Relaxed point defects in Mg6SiO8 (Fm-3m)

Each is one defect in a periodic cell, named by the atoms that it adds and removes. Nearby atoms may have rearranged, and its site needn't be the most stable one. Unless it was free, the lattice is the bulk crystal's, which may come from another functional.

Mg in place of one O atom (Mg37O47Si6, charge +3, atomic moments summing to 0.3 μB), loosely relaxed in r2SCAN:
90
Lattice="8.3066 -4.1533 4.1533 8.3066 4.1533 -4.1533 4.1533 8.3066 4.1533" pbc="T T T"
O 8.33 4.155 -2.393
O 6.239 2.09 -2.09
Mg 8.302 2.071 -2.071
O 10.362 2.092 -2.092
Mg 12.451 2.053 -2.053
O 10.364 6.217 -2.087
Mg 10.344 4.154 -1.967
Mg 4.278 -0.001 0.001
O 6.349 0.001 -0.001
Si 8.336 0 0.001
O 10.138 0 0
O 14.707 0.001 0
Si 16.415 0.001 -0.001
O 8.292 1.802 -0.001
O 4.146 2.13 0
Mg 6.276 2.124 0.004
Mg 10.378 2.066 0.01
Mg 14.495 2.093 -0.001
O 12.444 2.369 -0.02
O 5.944 4.142 0.002
O 14.247 4.15 -0.016
O 10.658 4.155 0.001
O 12.452 5.945 -0.022
Mg 10.381 6.234 0.011
Mg 14.531 6.224 -0.001
O 8.298 6.51 0.018
O 10.097 8.305 0.012
O 12.483 10.7 -0.001
Si 12.456 4.158 0.063
O 8.291 -0.001 1.801
O 4.145 4.136 1.797
O 12.459 4.153 1.839
O 16.597 8.327 1.785
O 8.299 8.307 2.024
Mg 10.429 8.303 2.03
O 6.239 -2.089 2.09
Mg 8.301 -2.07 2.07
O 10.363 -2.091 2.091
Mg 12.45 -2.05 2.051
O 4.143 -0.001 2.119
Mg 6.274 0.003 2.126
Mg 10.378 0.012 2.066
Mg 14.496 0 2.091
Mg 4.154 2.101 2.104
O 6.238 2.082 2.082
Mg 8.309 2.074 2.08
O 10.38 2.081 2.079
Mg 12.449 2.085 2.085
O 14.535 2.066 2.067
Mg 16.604 2.083 2.079
Mg 6.227 4.143 2.073
Mg 10.378 4.154 2.083
Mg 14.53 4.155 2.075
Mg 18.685 4.161 2.081
O 6.211 6.241 2.09
Mg 8.307 6.202 2.052
O 10.391 6.225 2.071
Mg 12.462 6.227 2.079
O 14.533 6.228 2.073
Mg 16.602 6.222 2.068
Mg 14.532 8.297 2.087
O 16.611 4.148 2.314
O 12.447 -0.018 2.37
O 8.298 4.175 2.362
O 12.445 8.308 2.352
Mg 14.532 2.073 4.146
Si 8.303 4.091 4.149
Si 16.607 4.148 4.097
Mg 14.531 6.24 4.142
O 8.33 -2.393 4.154
Mg 10.342 -1.966 4.154
O 10.66 0.002 4.158
Si 12.454 0.057 4.159
O 12.458 1.839 4.158
Mg 10.377 2.079 4.152
O 8.305 2.315 4.154
O 14.813 4.149 4.152
O 6.505 4.153 4.152
O 10.094 4.169 4.157
O 16.601 5.937 4.172
Mg 6.191 6.121 4.153
O 8.296 6.188 4.154
Mg 10.427 6.181 4.15
Mg 18.649 6.216 4.154
O 12.444 6.506 4.155
Mg 14.495 4.153 6.119
O 10.382 2.086 6.241
Mg 12.451 2.075 6.224
Mg 10.342 4.155 6.213
O 12.483 4.153 6.547

Mg in place of one O atom (Mg37O47Si6, charge +1, atomic moments summing to 0.5 μB), loosely relaxed in r2SCAN:
90
Lattice="8.3066 -4.1533 4.1533 8.3066 4.1533 -4.1533 4.1533 8.3066 4.1533" pbc="T T T"
O 8.25 4.155 -2.267
Mg 10.312 4.154 -2.087
O 10.348 6.231 -2.076
O 8.266 1.795 -0.001
Mg 6.258 2.138 -0.003
Mg 10.358 2.079 -0.005
Mg 14.513 2.076 0.005
O 4.168 2.251 -0.003
O 12.436 2.348 -0.01
O 5.937 4.159 0.004
O 10.633 4.151 -0.024
Si 12.439 4.157 0.009
O 14.243 4.16 0.004
O 12.437 5.969 -0.01
Mg 10.35 6.22 -0.011
Mg 14.518 6.236 0.003
O 8.275 6.495 0.009
O 10.09 8.3 -0.008
O 12.403 10.57 -0.005
O 8.265 0.001 1.788
O 4.122 4.142 1.809
O 12.434 4.154 1.817
O 16.59 8.313 1.801
O 8.321 8.306 1.901
Mg 8.277 6.19 2.032
Mg 10.411 8.307 2.012
Mg 6.26 -0.001 2.136
Mg 10.356 -0.001 2.079
Mg 14.511 0.007 2.075
Mg 4.124 2.118 2.113
O 6.215 2.086 2.083
Mg 8.283 2.082 2.082
O 10.352 2.074 2.069
Mg 12.432 2.077 2.077
O 14.494 2.082 2.082
Mg 16.571 2.076 2.073
Mg 10.365 4.147 2.067
Mg 6.197 4.162 2.083
Mg 14.512 4.151 2.079
Mg 18.651 4.152 2.066
O 6.194 6.226 2.073
O 10.368 6.221 2.064
Mg 12.437 6.222 2.068
O 14.505 6.235 2.077
Mg 16.585 6.227 2.073
Mg 14.511 8.308 2.071
Mg 16.587 10.342 2.114
O 10.356 10.384 2.073
Mg 12.424 10.394 2.063
O 14.5 10.377 2.08
O 4.169 0.001 2.253
O 12.435 -0.009 2.346
O 8.284 4.161 2.334
O 16.579 4.156 2.336
O 12.419 8.304 2.356
O 10.631 -0.024 4.146
O 12.425 1.814 4.148
O 8.28 2.333 4.149
Si 8.285 4.141 4.146
O 10.089 4.147 4.143
Si 16.589 4.147 4.138
O 8.322 6.052 4.149
Mg 6.158 6.236 4.149
Mg 18.664 6.229 4.144
O 12.418 6.516 4.149
Mg 8.329 8.307 4.149
Si 12.473 8.308 4.149
O 8.251 -2.27 4.153
Mg 10.311 -2.081 4.153
Si 12.436 0.012 4.157
Mg 10.359 2.071 4.153
Mg 14.498 2.084 4.152
O 6.479 4.174 4.153
O 14.785 4.157 4.174
O 16.588 5.958 4.159
Mg 10.413 6.167 4.151
Mg 14.509 6.225 4.152
O 10.441 8.305 4.152
O 14.265 8.306 4.15
O 18.92 8.306 4.151
Si 20.724 8.305 4.151
O 10.341 2.069 6.221
Mg 12.418 2.077 6.227
Mg 10.36 4.146 6.227
Mg 14.464 4.151 6.231
O 10.355 6.228 6.229
Mg 12.425 6.218 6.239
O 14.498 6.236 6.221
Mg 16.585 6.271 6.186
O 12.403 4.15 6.419

Mg in place of one O atom (Mg37O47Si6, charge -1, atomic moments summing to 0.4 μB), loosely relaxed in r2SCAN:
90
Lattice="8.3066 -4.1533 4.1533 8.3066 4.1533 -4.1533 4.1533 8.3066 4.1533" pbc="T T T"
Mg 9.513 5.555 -2.703
O 8.266 4.014 -2.47
Mg 10.804 3.863 -2.068
Mg 6.291 4.188 -2.086
O 4.344 2.455 -0.152
Mg 10.255 6.141 -0.081
O 12.413 10.517 -0.06
O 6.499 0.004 -0.003
O 8.33 1.819 -0.011
Mg 10.416 2.042 0.016
Mg 6.293 2.109 -0.026
Mg 14.61 2.06 0.034
O 10.757 4.024 0.041
Si 12.534 4.101 0.046
O 6.043 4.248 -0.011
O 12.478 5.912 -0.019
Mg 10.373 10.352 -0.022
O 12.54 2.249 0.06
O 14.351 4.141 0.088
O 10.033 8.354 0.056
O 8.104 6.687 0.259
O 8.328 0 1.805
O 4.17 4.136 1.759
O 16.629 8.275 1.808
O 12.458 4.169 1.867
O 8.275 8.457 1.942
Mg 12.558 -1.952 2.016
Mg 10.407 0.043 2.034
Mg 4.119 1.995 1.981
Mg 18.552 4.071 1.991
Mg 12.413 6.266 2.023
Mg 12.469 10.364 2.048
Mg 6.306 -0.024 2.095
O 6.254 2.062 2.055
Mg 8.315 2.08 2.069
O 10.374 2.087 2.071
Mg 12.455 2.096 2.088
O 14.457 2.142 2.139
Mg 6.226 4.137 2.06
Mg 10.384 4.153 2.063
Mg 4.108 6.141 2.079
O 6.194 6.202 2.131
O 10.351 6.232 2.071
O 14.487 6.29 2.07
Mg 16.591 6.281 2.098
Mg 10.362 8.326 2.079
Mg 14.525 8.283 2.061
Mg 16.734 10.246 2.147
O 14.59 10.278 2.076
O 10.433 10.398 2.059
Mg 14.425 4.272 2.156
Mg 8.275 6.273 2.161
O 12.53 0.082 2.268
O 8.305 4.157 2.332
O 12.449 8.313 2.319
O 4.376 -0.19 2.426
Mg 16.261 2.499 2.523
O 16.414 4.385 2.516
Mg 10.729 -1.957 3.904
O 8.295 -2.485 4.021
O 10.741 0.075 4.029
Si 12.532 0.065 4.108
Mg 6.219 2.065 4.134
Mg 10.383 2.07 4.14
O 8.303 2.326 4.142
O 6.492 4.128 4.145
Si 8.311 4.134 4.136
O 10.126 4.143 4.136
Mg 6.192 6.157 4.139
O 12.452 6.503 4.131
O 5.9 8.171 4.089
O 18.907 8.249 4.092
Si 12.454 8.31 4.138
O 14.277 8.318 4.138
O 12.461 1.874 4.162
O 8.312 5.952 4.182
O 16.592 6.106 4.219
Mg 10.394 6.226 4.153
Mg 14.514 6.284 4.151
Mg 14.425 2.158 4.278
O 14.671 4.268 4.253
Si 16.544 4.307 4.304
O 10.344 2.035 6.199
Mg 10.411 4.11 6.19
O 10.446 6.179 6.215
Mg 12.484 6.194 6.204
O 14.549 6.286 6.171
Mg 14.504 4.157 6.26
O 12.431 4.05 6.407
Si 12.401 4.027 8.208

Mg in place of one O atom (Mg37O47Si6, charge -3, atomic moments summing to 0.5 μB), loosely relaxed in r2SCAN:
90
Lattice="8.3066 -4.1533 4.1533 8.3066 4.1533 -4.1533 4.1533 8.3066 4.1533" pbc="T T T"
O 6.194 2.069 -2.068
Mg 12.416 2.022 -2.022
Mg 10.412 8.363 -2.001
O 10.384 1.951 -1.95
Mg 10.239 4.176 -1.85
O 10.386 6.369 -1.935
O 8.237 4.156 -1.772
Mg 6.256 6.156 -0.055
Mg 4.045 0.035 -0.03
O 6.171 -0.008 0.009
Si 8.368 -0.002 0.003
O 10.141 0.002 0
O 14.428 0.001 -0.002
O 8.263 1.762 0.019
Mg 14.58 1.993 0.006
Mg 6.251 2.106 -0.038
Mg 10.362 2.065 0.02
O 4.149 2.232 -0.011
O 12.44 2.376 0.025
O 5.925 4.103 -0.023
Si 12.464 4.165 0.041
O 14.226 4.194 0.017
O 12.445 5.992 0.03
Mg 14.527 6.215 0.002
Mg 10.346 6.28 0.037
O 8.298 6.537 0.033
O 12.382 10.064 -0.001
O 10.664 4.172 0.075
O 10.074 8.328 0.053
O 8.263 0.018 1.761
O 4.146 4.121 1.769
O 16.593 8.282 1.778
O 12.461 4.165 1.859
O 6.232 6.089 1.938
O 8.3 8.318 1.926
O 10.368 -1.953 1.953
Mg 12.414 -2.022 2.022
Mg 14.594 -0.01 1.995
Mg 16.623 1.992 1.966
Mg 6.194 4.118 2.026
Mg 14.59 4.121 2.039
Mg 8.242 6.204 2.047
Mg 10.403 8.345 2.048
Mg 12.462 10.49 1.968
O 6.166 -2.071 2.072
Mg 6.262 -0.037 2.138
Mg 10.363 0.017 2.069
Mg 4.09 2.108 2.104
O 6.212 2.065 2.084
Mg 8.286 2.062 2.084
O 10.369 2.077 2.07
Mg 12.481 2.062 2.073
O 14.512 2.084 2.08
Mg 10.374 4.152 2.092
O 10.366 6.223 2.089
Mg 12.439 6.223 2.093
O 14.523 6.238 2.077
Mg 16.634 6.234 2.091
Mg 14.516 8.287 2.089
Mg 8.305 -2.205 2.205
O 4.159 0.015 2.322
O 12.434 -0.005 2.346
O 8.291 4.125 2.315
O 16.628 4.19 2.346
O 12.416 8.289 2.393
Si 12.464 0.033 4.142
O 10.666 0.067 4.149
O 12.476 1.807 4.116
O 8.307 2.294 4.142
O 6.51 4.078 4.136
Si 8.31 4.113 4.142
O 10.071 4.138 4.112
O 14.819 4.158 4.086
Si 16.615 4.165 4.121
Mg 6.077 6 4.131
O 8.311 5.987 4.139
Mg 14.517 6.239 4.136
O 12.416 6.547 4.136
Si 5.729 8.322 4.136
Mg 10.184 -1.824 4.169
O 8.185 -1.702 4.151
Mg 10.438 2.115 4.187
O 16.587 5.96 4.159
Mg 10.415 6.169 4.191
Mg 18.745 6.31 4.164
O 12.333 4.158 5.848
Mg 14.331 4.138 5.975
O 10.358 2.073 6.222
Mg 12.469 2.19 6.319
Mg 10.425 4.148 6.313

Si in place of one O atom (Mg36O47Si7, charge +2), loosely relaxed in r2SCAN:
90
Lattice="8.3066 -4.1533 4.1533 8.3066 4.1533 -4.1533 4.1533 8.3066 4.1533" pbc="T T T"
O 8.313 4.141 -2.371
Mg 8.287 2.074 -2.058
O 10.358 6.219 -2.087
Mg 12.43 2.076 -2.018
Mg 10.355 4.146 -2.002
O 8.303 1.822 -0.004
Mg 6.209 2.075 -0.003
Mg 10.363 2.079 0.02
Mg 14.501 2.088 0.004
O 12.432 2.317 0.036
O 4.136 2.454 -0.019
Si 12.433 4.148 0.048
O 14.264 4.145 0.021
O 5.97 4.18 -0.006
O 10.596 4.157 0.039
O 12.439 5.982 0.021
Mg 10.39 6.227 0.011
Mg 14.484 6.195 -0.005
O 8.292 6.531 0.004
O 10.042 8.298 0.029
O 12.42 10.638 -0.01
O 8.305 -0.009 1.818
O 4.13 4.175 1.829
O 12.443 4.156 1.847
O 16.579 8.336 1.751
Mg 8.282 2.042 2.049
Mg 16.601 2.05 2.044
Mg 8.281 6.16 2.008
Mg 8.287 -2.06 2.073
Mg 12.438 -2.017 2.074
Mg 6.206 -0.004 2.077
Mg 10.368 0.017 2.076
Mg 14.504 0.006 2.085
Mg 4.134 2.056 2.057
O 6.208 2.072 2.075
O 10.348 2.093 2.093
Mg 12.436 2.081 2.075
O 14.54 2.078 2.075
Mg 6.188 4.138 2.054
Mg 14.501 4.147 2.053
Mg 10.369 4.154 2.081
O 6.197 6.219 2.06
O 10.353 6.228 2.081
Mg 12.451 6.23 2.082
O 14.542 6.226 2.078
Mg 16.588 6.219 2.066
Mg 10.416 8.302 2.079
Mg 14.512 8.305 2.085
O 10.359 10.381 2.069
O 14.513 10.387 2.062
O 8.251 8.271 2.229
O 12.441 0.04 2.314
O 16.606 4.143 2.261
O 12.469 8.303 2.316
O 8.273 4.163 2.384
O 4.123 -0.018 2.453
Si 16.593 4.139 3.973
Si 8.005 8.146 3.984
O 8.317 -2.373 4.137
Mg 10.363 -2.01 4.142
O 10.611 0.034 4.149
Si 12.444 0.043 4.143
Mg 10.374 2.061 4.144
Mg 14.512 2.065 4.137
O 8.28 2.263 4.149
Si 8.268 3.97 4.141
O 6.51 4.157 4.146
O 10.025 4.187 4.15
Mg 6.113 6.149 4.141
O 8.244 6.401 4.12
O 10.7 8.292 4.14
O 18.906 8.304 4.148
Si 20.664 8.292 4.136
O 12.441 1.845 4.152
O 14.831 4.143 4.155
O 16.591 5.903 4.18
Mg 10.412 6.232 4.152
Mg 14.519 6.238 4.152
Mg 18.654 6.221 4.161
O 12.47 6.464 4.15
Si 12.475 8.301 4.15
O 14.279 8.306 4.153
Mg 14.422 4.142 6.146
Mg 10.394 0 6.205
O 10.338 2.086 6.234
Mg 12.423 2.068 6.216
Mg 10.341 4.164 6.22
O 10.354 6.223 6.228
O 14.52 6.214 6.23
O 12.42 4.143 6.478

Si in place of one O atom (Mg36O47Si7, charge +4), loosely relaxed in r2SCAN:
90
Lattice="8.3066 -4.1533 4.1533 8.3066 4.1533 -4.1533 4.1533 8.3066 4.1533" pbc="T T T"
O 8.329 4.154 -2.382
O 6.241 2.086 -2.085
Mg 8.303 2.077 -2.077
O 10.368 2.073 -2.073
Mg 12.453 2.074 -2.074
Mg 6.212 4.145 -2.061
Mg 10.375 4.156 -2.059
Mg 8.313 6.212 -2.098
O 10.371 6.232 -2.071
Si 4.114 -0.001 0.005
Si 8.528 0 0
O 10.231 0.001 0
O 14.731 0.002 0
Si 16.452 0.003 -0.002
O 8.284 1.753 -0.002
O 4.139 1.86 -0.003
Mg 6.226 2.077 -0.002
Mg 10.404 2.099 -0.005
Mg 14.514 2.092 -0.009
O 12.453 2.404 -0.02
O 5.918 4.133 0.006
O 10.691 4.157 -0.014
O 14.207 4.153 -0.023
O 12.454 5.917 -0.02
Mg 6.249 6.25 0.01
Mg 10.381 6.232 0.005
Mg 14.513 6.205 -0.011
O 8.308 6.537 0.024
O 10.075 8.301 0.021
Mg 10.364 10.369 0.009
O 12.483 10.69 0.001
Si 12.45 4.162 0.196
O 8.282 -0.002 1.749
O 16.605 8.327 1.75
O 4.133 0.002 1.844
O 4.154 4.13 1.767
O 12.458 4.16 1.907
O 6.235 -2.083 2.083
Mg 8.303 -2.075 2.076
O 10.368 -2.068 2.07
Mg 12.46 -2.073 2.073
Mg 6.225 -0.002 2.075
Mg 10.407 -0.007 2.097
Mg 4.148 2.081 2.081
O 6.235 2.081 2.083
Mg 8.295 2.051 2.054
O 10.381 2.077 2.077
Mg 12.46 2.079 2.084
O 14.535 2.075 2.077
Mg 2.094 4.145 2.06
Mg 6.227 4.149 2.075
Mg 10.36 4.165 2.102
Mg 14.54 4.152 2.081
O 6.216 6.224 2.074
Mg 8.302 6.226 2.072
O 10.391 6.222 2.071
O 14.534 6.23 2.077
Mg 16.613 6.221 2.076
Mg 4.159 6.255 2.098
Mg 12.449 6.252 2.103
Mg 10.38 8.307 2.076
Mg 14.557 8.312 2.054
O 16.616 4.146 2.259
O 8.294 8.307 2.269
O 12.463 -0.02 2.402
O 8.3 4.173 2.389
O 12.438 8.309 2.4
Si 16.621 4.144 3.982
O 8.304 2.246 4.147
Si 8.296 3.959 4.145
O 6.537 4.168 4.149
O 8.287 6.461 4.149
O 10.066 8.308 4.148
O 8.329 -2.382 4.15
Mg 10.379 -2.063 4.151
O 10.705 -0.021 4.154
Si 12.467 0.185 4.164
O 12.462 1.901 4.161
Mg 10.384 2.075 4.156
O 10.053 4.176 4.154
O 14.857 4.153 4.175
O 16.616 5.908 4.175
Mg 6.223 6.214 4.15
Mg 10.378 6.232 4.154
Mg 14.56 6.21 4.161
O 12.436 6.557 4.156
O 10.382 2.078 6.232
Mg 10.359 4.164 6.216
Mg 14.533 4.156 6.217
O 12.482 4.158 6.536

Si in place of one O atom (Mg36O47Si7, charge +6), loosely relaxed in r2SCAN:
90
Lattice="8.3066 -4.1533 4.1533 8.3066 4.1533 -4.1533 4.1533 8.3066 4.1533" pbc="T T T"
O 8.337 4.151 -2.418
O 6.215 2.077 -2.078
O 10.344 6.211 -2.096
Mg 10.317 4.154 -1.906
Si 4.363 0 -0.001
Si 16.322 0.002 -0.003
O 4.042 1.733 -0.004
O 8.288 1.76 -0.001
Mg 6.266 2.112 0
Mg 10.389 2.082 0.013
Mg 14.463 2.097 -0.012
O 12.422 2.419 -0.031
O 5.903 4.133 0.005
O 14.179 4.15 -0.031
O 10.66 4.161 0.031
O 12.423 5.907 -0.032
Mg 6.246 6.236 -0.011
Mg 10.361 6.24 0.021
Mg 14.484 6.197 -0.014
O 8.291 6.549 0.027
O 10.057 8.3 0.017
O 12.489 10.722 0
Si 12.427 4.166 0.234
O 4.042 -0.002 1.736
O 16.574 8.337 1.731
O 8.288 -0.006 1.759
O 4.139 4.124 1.756
O 12.442 4.165 1.931
Mg 16.593 2.055 2.042
Mg 10.418 8.305 2.038
Mg 6.262 -0.003 2.114
Mg 10.397 0.012 2.081
Mg 14.47 -0.009 2.094
Mg 8.292 2.041 2.056
Mg 4.119 2.069 2.072
O 6.208 2.063 2.064
O 10.371 2.082 2.082
Mg 12.438 2.095 2.089
O 14.519 2.064 2.061
Mg 6.209 4.131 2.064
Mg 10.33 4.165 2.107
Mg 14.522 4.152 2.062
O 6.191 6.248 2.093
Mg 8.273 6.231 2.081
O 10.363 6.24 2.089
Mg 12.447 6.249 2.11
O 14.526 6.222 2.068
Mg 16.593 6.216 2.057
Mg 14.543 8.291 2.07
Mg 12.444 10.377 2.08
O 14.497 10.402 2.056
Mg 16.569 10.388 2.07
O 16.613 4.14 2.216
O 12.441 -0.028 2.421
O 8.27 4.182 2.399
O 8.203 8.307 2.412
O 12.441 8.305 2.392
Si 16.609 4.138 3.916
O 8.34 -2.419 4.147
O 8.289 2.219 4.14
Si 8.274 3.916 4.139
O 6.507 4.12 4.144
O 14.847 4.145 4.126
Mg 14.551 6.224 4.139
Mg 10.319 -1.905 4.15
O 10.693 0.026 4.159
Si 12.456 0.236 4.166
O 12.46 1.936 4.165
Mg 10.368 2.09 4.152
O 10.026 4.183 4.155
O 16.595 5.883 4.179
Mg 6.163 6.057 4.151
Mg 10.419 6.189 4.154
Mg 18.625 6.211 4.161
O 12.443 6.545 4.158
O 8.189 6.575 4.152
O 10.206 8.304 4.152
Si 12.667 8.303 4.155
O 14.381 8.305 4.153
O 18.791 8.307 4.151
Mg 14.474 4.154 6.058
Mg 10.399 0.009 6.221
O 10.367 2.09 6.24
Mg 12.44 2.11 6.25
Mg 10.308 4.163 6.208
O 10.363 6.227 6.23
Mg 12.444 6.233 6.225
O 14.504 6.212 6.246
Mg 16.578 6.225 6.232
O 12.495 4.157 6.572

Si in place of one O atom (Mg36O47Si7, charge -2), loosely relaxed in r2SCAN:
90
Lattice="8.3066 -4.1533 4.1533 8.3066 4.1533 -4.1533 4.1533 8.3066 4.1533" pbc="T T T"
O 8.258 4.153 -2.239
O 10.346 6.344 -1.962
Mg 10.283 4.162 -1.889
Si 0.15 -0.004 0.005
O 8.283 1.811 0.012
Mg 10.391 2.045 0.027
Mg 6.224 2.09 -0.014
Mg 14.529 2.057 -0.007
O 12.461 2.332 0.045
O 4.216 2.465 -0.016
O 6.011 4.173 -0.04
Mg 6.271 6.197 -0.035
Mg 14.504 6.219 -0.005
Mg 10.379 6.274 0.037
O 8.311 6.503 -0.02
O 10.163 8.344 -0.022
O 12.41 10.543 -0.001
O 10.633 4.151 0.07
Si 12.479 4.156 0.055
O 14.311 4.159 0.061
O 12.453 5.979 0.054
O 8.37 8.321 1.684
O 8.281 0.006 1.818
O 4.157 4.172 1.802
O 16.614 8.259 1.819
O 12.461 4.156 1.858
Mg 10.393 0.022 2.044
Mg 14.53 -0.009 2.045
Mg 4.068 1.991 1.987
Mg 6.226 4.114 2.03
O 6.193 6.113 1.96
Mg 6.222 -0.006 2.102
O 6.209 2.058 2.07
Mg 8.292 2.057 2.075
O 10.374 2.071 2.074
Mg 12.467 2.085 2.084
O 14.533 2.086 2.072
Mg 16.614 2.083 2.065
Mg 2.117 4.186 2.108
Mg 10.35 4.156 2.086
Mg 14.551 4.152 2.078
O 10.362 6.235 2.093
Mg 12.445 6.229 2.094
O 14.527 6.231 2.08
Mg 16.62 6.221 2.066
Mg 10.377 8.318 2.061
Mg 14.545 8.278 2.106
Mg 8.231 10.316 2.142
O 10.363 10.374 2.084
Mg 12.448 10.382 2.076
Mg 8.22 6.319 2.161
O 14.489 10.261 2.197
O 12.459 0.035 2.306
O 8.3 4.098 2.325
O 16.624 4.175 2.313
O 12.436 8.292 2.34
O 4.217 0.002 2.485
O 8.261 -2.232 4.148
Mg 10.293 -1.9 4.147
Si 12.494 0.038 4.136
O 10.64 0.057 4.14
O 12.471 1.836 4.13
O 8.307 2.292 4.149
Si 8.325 4.095 4.148
O 10.157 4.09 4.145
O 14.793 4.165 4.095
Si 16.646 4.168 4.111
O 8.371 5.819 4.149
Mg 6.128 6.04 4.143
O 16.612 5.998 4.116
Mg 14.547 6.26 4.129
O 12.434 6.486 4.145
O 18.97 8.309 4.148
Mg 10.398 2.073 4.153
O 6.479 4.082 4.153
Mg 10.375 6.203 4.157
Mg 18.683 6.26 4.16
Si 6.68 8.298 4.16
O 10.619 8.303 4.155
Si 12.433 8.303 4.154
O 14.248 8.304 4.154
Mg 14.445 4.158 6.051
Mg 8.219 6.314 6.143
O 14.489 6.344 6.114
O 10.379 2.079 6.218
Mg 12.461 2.087 6.222
Mg 10.377 4.158 6.247
O 10.351 6.24 6.218
Mg 12.446 6.228 6.23
O 12.413 4.157 6.382

Si in place of one O atom (Mg36O47Si7, charge +3, atomic moments summing to 0.5 μB), loosely relaxed in r2SCAN:
90
Lattice="8.3066 -4.1533 4.1533 8.3066 4.1533 -4.1533 4.1533 8.3066 4.1533" pbc="T T T"
O 8.296 4.149 -2.327
O 6.231 2.078 -2.078
Mg 8.275 2.08 -2.08
O 10.366 2.067 -2.066
O 10.39 6.208 -2.088
Mg 12.454 2.005 -2.005
Mg 10.307 4.159 -2.014
O 5.807 0.018 -0.018
Si 8.531 -0.003 0.003
O 10.224 0 0
O 14.784 0.007 -0.007
Si 16.545 -0.004 0.004
O 8.275 1.744 0.002
Mg 6.212 2.122 -0.008
Mg 10.4 2.096 0.012
Mg 14.542 2.078 0.008
O 4.174 2.401 0.013
O 12.451 2.395 -0.006
O 5.992 4.18 0.007
O 10.688 4.152 -0.003
O 14.206 4.151 -0.018
O 12.451 5.907 -0.019
Mg 10.375 6.245 -0.012
Mg 14.512 6.202 -0.003
O 8.314 6.47 -0.025
O 10.145 8.299 -0.027
O 12.45 10.634 0.004
Si 4.087 -0.174 0.175
Si 12.452 4.153 0.204
O 8.278 -0.006 1.747
O 4.16 4.179 1.838
O 8.327 8.294 1.753
O 16.604 8.313 1.759
O 4.127 -0.027 1.906
O 12.453 4.158 1.91
Mg 8.297 6.218 2.012
Mg 10.365 8.315 2.031
O 6.224 -2.077 2.078
Mg 8.315 -2.091 2.091
O 10.382 -2.077 2.077
Mg 12.469 -2.061 2.061
Mg 6.243 0 2.101
Mg 10.429 -0.002 2.113
Mg 14.523 0.009 2.085
Mg 4.144 2.142 2.089
O 6.232 2.072 2.088
Mg 8.293 2.052 2.062
O 10.366 2.085 2.071
Mg 12.468 2.059 2.115
O 14.529 2.088 2.058
Mg 16.612 2.082 2.066
Mg 14.561 4.144 2.107
Mg 6.222 4.166 2.062
Mg 10.358 4.157 2.104
O 6.236 6.242 2.099
O 10.386 6.219 2.081
Mg 12.446 6.245 2.102
O 14.519 6.236 2.069
Mg 16.622 6.191 2.094
Mg 14.553 8.295 2.057
O 12.467 0.016 2.339
O 16.618 4.148 2.318
O 8.298 4.172 2.4
O 12.428 8.304 2.409
Mg 14.543 2.084 4.145
O 8.299 2.245 4.149
Si 16.628 4.141 4.12
O 14.799 4.15 4.142
O 16.621 5.968 4.137
Mg 6.154 6.167 4.147
Mg 18.676 6.221 4.144
O 8.327 -2.34 4.153
Mg 10.402 -2.04 4.154
O 10.645 0.012 4.157
Si 12.475 0.035 4.166
O 12.465 1.837 4.159
Mg 10.408 2.047 4.163
Si 8.298 3.951 4.155
O 6.534 4.156 4.155
O 10.052 4.172 4.155
Mg 10.396 6.206 4.154
Mg 14.582 6.194 4.156
O 8.28 6.402 4.18
O 12.431 6.559 4.159
Mg 10.389 0.009 6.223
O 10.376 2.096 6.219
Mg 12.459 2.088 6.225
Mg 10.388 4.146 6.228
Mg 14.555 4.153 6.194
O 12.48 4.154 6.494

Si in place of one O atom (Mg36O47Si7, charge +1, atomic moments summing to 0.5 μB), loosely relaxed in r2SCAN:
90
Lattice="8.3066 -4.1533 4.1533 8.3066 4.1533 -4.1533 4.1533 8.3066 4.1533" pbc="T T T"
O 8.254 4.153 -2.275
Mg 8.279 2.082 -2.064
O 10.349 6.219 -2.087
Mg 12.433 2.077 -2.031
Mg 10.311 4.151 -2.027
O 10.153 0.001 -0.001
O 14.764 0.003 0.004
Si 16.564 0.005 0.007
O 8.328 1.831 -0.002
Mg 6.208 2.056 -0.003
Mg 10.369 2.087 0.013
Mg 14.508 2.089 0.004
O 12.432 2.329 0.024
O 4.109 2.415 -0.007
O 5.945 4.164 0.007
O 10.608 4.16 0.033
Si 12.436 4.157 0.033
O 14.254 4.155 0.005
O 12.439 5.986 0.011
Mg 10.382 6.227 0.002
Mg 14.502 6.207 -0.008
O 8.283 6.506 0.001
O 10.062 8.293 0.024
O 12.394 10.582 0
O 8.328 -0.004 1.828
O 4.115 4.164 1.831
O 12.444 4.161 1.838
O 16.583 8.341 1.77
Mg 8.28 6.138 1.987
O 8.281 8.255 2.025
Mg 8.28 -2.065 2.081
Mg 12.436 -2.028 2.075
Mg 6.209 -0.002 2.055
Mg 10.369 0.013 2.085
Mg 14.507 0.005 2.091
Mg 4.125 2.068 2.067
O 6.207 2.072 2.071
Mg 8.29 2.055 2.056
O 10.362 2.093 2.09
Mg 12.437 2.081 2.079
O 14.51 2.087 2.086
Mg 16.576 2.062 2.062
Mg 6.179 4.14 2.064
Mg 10.377 4.153 2.084
Mg 14.51 4.151 2.062
O 6.187 6.217 2.063
O 10.367 6.225 2.074
Mg 12.461 6.233 2.079
O 14.543 6.229 2.075
Mg 16.589 6.223 2.07
Mg 10.428 8.301 2.078
Mg 14.522 8.312 2.071
O 10.349 10.372 2.083
O 14.518 10.397 2.058
O 12.433 0.025 2.327
O 16.593 4.149 2.303
O 12.494 8.304 2.312
O 4.107 -0.005 2.412
O 8.276 4.153 2.356
Si 8.083 8.099 3.938
Mg 10.314 -2.032 4.149
Mg 14.493 2.071 4.145
O 8.28 2.298 4.147
Si 8.275 4.048 4.139
Si 16.59 4.138 4.058
O 6.498 4.164 4.141
O 10.051 4.185 4.146
Mg 6.108 6.19 4.139
O 8.272 6.202 4.101
Mg 10.424 6.234 4.148
O 12.495 6.464 4.15
O 10.781 8.294 4.14
O 8.256 -2.282 4.151
O 10.605 0.028 4.153
Si 12.43 0.033 4.156
O 12.427 1.838 4.158
Mg 10.361 2.075 4.151
O 14.81 4.145 4.168
O 16.59 5.925 4.187
Mg 14.525 6.226 4.159
Mg 18.662 6.228 4.165
Si 12.514 8.305 4.152
Mg 10.365 0.001 6.218
O 10.328 2.083 6.233
Mg 12.406 2.077 6.231
Mg 14.416 4.14 6.191
Mg 10.353 4.166 6.229
O 10.347 6.237 6.219
O 14.52 6.212 6.242
O 12.395 4.152 6.43
